Relaxed structures: Mg4MnSTe4

Films of Mg4MnSTe4 with (100) faces were cut to different thicknesses. Each has the bulk's composition, and bare surfaces. Indices refer to the conventional cell of the ordered crystal (I-4). The in-plane lattice was held at the bulk's, and all atoms relaxed.

Mg4MnSTe4 (I-4), spin-polarized, relaxed in PBEsol:
{"group": "I-4", "cell": {"a": 9.829, "c": 6.249}, "sites": [["Mg", "8g", 0.0916, 0.314, 0.5269], ["Mn", "2a", 0, 0, 0], ["S", "2d", 0, 0.5, 0.75], ["Te", "8g", 0.0976, 0.7985, 0.2435]]}

The (100) surface of Mg4MnSTe4 (I-4), 4.9 Å film, spin-polarized, relaxed in PBEsol:
10
Lattice="6.2487 0 0 0 9.8287 0 0 0 16.9615" pbc="T T F"
Te 4.219 3.46 6.594
Te 1.495 6.824 7.056
Mg 0.048 2.192 7.777
Mg 3.482 8.048 8.347
S 5.159 0 8.481
Mn 2.908 4.914 8.481
Mg 3.482 1.78 8.615
Mg 0.048 7.637 9.185
Te 1.495 3.004 9.905
Te 4.219 6.368 10.367

The (100) surface of Mg4MnSTe4 (I-4), 9.8 Å film, spin-polarized, relaxed in PBEsol:
20
Lattice="6.2487 0 0 0 9.8287 0 0 0 21.8759" pbc="T T F"
Te 4.421 4.266 6.45
Te 1.467 6.943 7.347
Mg 4.312 7.105 7.475
Mg 5.435 2.233 8.008
Mn 2.709 4.785 8.367
S 4.735 9.683 8.489
Te 1.506 2.697 9.529
Mg 0.206 8.182 9.467
Te 4.67 5.924 10.139
Mg 3.345 0.654 10.371
Mg 0.221 4.26 11.505
Te 1.546 8.819 11.737
Te 4.631 2.217 12.347
Mg 3.33 6.561 12.409
S 1.61 5.06 13.387
Mn 5.834 0.129 13.509
Mg 2.31 2.681 13.868
Mg 1.188 7.638 14.401
Te 4.591 7.8 14.529
Te 1.297 0.648 15.425

The (100) surface of Mg4MnSTe4 (I-4), 14.7 Å film, spin-polarized, relaxed in PBEsol:
30
Lattice="6.2487 0 0 0 9.8287 0 0 0 26.7903" pbc="T T F"
Te 4.439 4.35 6.526
Te 1.439 6.92 7.407
Mg 4.263 7.167 7.579
Mg 5.445 2.232 7.948
S 4.751 9.673 8.44
Mn 2.774 4.857 8.485
Te 1.528 2.703 9.411
Mg 0.176 8.165 9.508
Mg 3.301 0.668 10.255
Te 4.609 5.967 10.371
Mg 0.202 4.074 11.461
Te 1.602 8.859 11.679
Te 4.717 2.029 12.282
Mg 3.04 6.688 12.572
Mn 6.062 0 13.395
S 1.535 4.914 13.395
Mg 3.04 3.141 14.219
Te 4.717 7.799 14.508
Te 1.602 0.97 15.111
Mg 0.202 5.755 15.329
Te 4.609 3.861 16.42
Mg 3.301 9.161 16.535
Mg 0.176 1.664 17.282
Te 1.528 7.126 17.379
Mn 2.774 4.972 18.306
S 4.751 0.156 18.35
Mg 5.445 7.597 18.842
Mg 4.263 2.662 19.211
Te 1.439 2.909 19.383
Te 4.439 5.479 20.265

The (100) surface of Mg4MnSTe4 (I-4), 19.7 Å film, spin-polarized, relaxed in PBEsol:
40
Lattice="6.2487 0 0 0 9.8287 0 0 0 31.7047" pbc="T T F"
Te 4.427 4.35 6.518
Te 1.465 6.989 7.472
Mg 4.339 7.142 7.582
Mg 5.454 2.234 7.937
S 4.762 9.685 8.445
Mn 2.764 4.874 8.482
Te 1.531 2.705 9.407
Mg 0.182 8.223 9.573
Mg 3.312 0.665 10.259
Te 4.617 5.989 10.355
Mg 0.162 4.065 11.433
Te 1.614 8.917 11.754
Te 4.691 2.029 12.308
Mg 3.034 6.684 12.539
S 1.535 4.889 13.328
Mn 6.154 0.134 13.512
Mg 2.904 3.03 14.208
Te 4.747 7.871 14.4
Mg 0.175 5.802 15.187
Te 1.493 0.995 15.483
Te 4.618 3.919 16.222
Mg 3.299 8.941 16.518
Te 1.622 6.872 17.305
Mg 6.029 1.885 17.496
Mn 3.029 4.78 18.192
S 4.66 0.025 18.377
Mg 6.158 8.059 19.165
Te 1.567 2.885 19.397
Te 4.739 5.826 19.951
Mg 3.286 0.85 20.272
Mg 0.187 4.249 21.446
Te 1.493 8.754 21.35
Mg 3.306 6.52 22.132
Te 4.655 2.209 22.298
Mn 5.888 0.041 23.222
S 1.638 5.058 23.259
Mg 2.329 2.68 23.768
Mg 1.215 7.601 24.123
Te 4.59 7.754 24.233
Te 1.303 0.565 25.186
